Relaxed crystal structures

Sr5Sn2Bi (I4/mcm), relaxed in r2SCAN:
{"group": "I4/mcm", "cell": {"a": 8.663, "c": 16.086}, "sites": [["Sr", "4c", 0, 0, 0], ["Sr", "16l", 0.169, 0.669, 0.1435], ["Sn", "8h", 0.3776, 0.8776, 0], ["Bi", "4a", 0, 0, 0.25]]}

Sr5Sn2Bi (I4/mcm), relaxed in PBEsol:
{"group": "I4/mcm", "cell": {"a": 8.577, "c": 15.806}, "sites": [["Sr", "4c", 0, 0, 0], ["Sr", "16l", 0.1702, 0.6702, 0.1437], ["Sn", "8h", 0.3773, 0.8773, 0], ["Bi", "4a", 0, 0, 0.25]]}

NaSr2O (Cmme), relaxed in r2SCAN:
{"group": "Cmme", "cell": {"a": 6.319, "b": 14.534, "c": 6.643}, "sites": [["Na", "4g", 0, 0.25, 0.3242], ["Sr", "8m", 0, 0.0827, 0.8092], ["O", "4a", 0.25, 0, 0]]}

Bi3Cd5O12 (P-62m), relaxed in r2SCAN:
{"group": "P-62m", "cell": {"a": 9.617, "c": 3.351}, "sites": [["Bi", "3f", 0.338, 0, 0], ["Cd", "2d", "1/3", "2/3", 0.5], ["Cd", "3g", 0.7144, 0, 0.5], ["O", "3g", 0.19, 0, 0.5], ["O", "3g", 0.4774, 0, 0.5], ["O", "6j", 0.201, 0.7493, 0]]}

Bi3Cd5O12 (R-3), relaxed in r2SCAN:
{"group": "R-3", "cell": {"a": 14.859, "c": 9.189}, "sites": [["Cd", "3b", 0, 0, 0.5], ["Cd", "9d", 0.5, 0, 0.5], ["Cd", "18f", 0.0895, 0.168, 0.1328], ["Bi", "18f", 0.8958, 0.3263, 0.8476], ["O", "18f", 0.9156, 0.0768, 0.6124], ["O", "18f", 0.1618, 0.5865, 0.5485], ["O", "18f", 0.5047, 0.9836, 0.2429], ["O", "18f", 0.3675, 0.3266, 0.6133]]}

SrCu2O4 (P4/mnc), relaxed in r2SCAN:
{"group": "P4/mnc", "cell": {"a": 6.091, "c": 5.273}, "sites": [["Sr", "2a", 0, 0, 0], ["Cu", "4c", 0, 0.5, 0], ["O", "8g", 0.1445, 0.6445, 0.25]]}
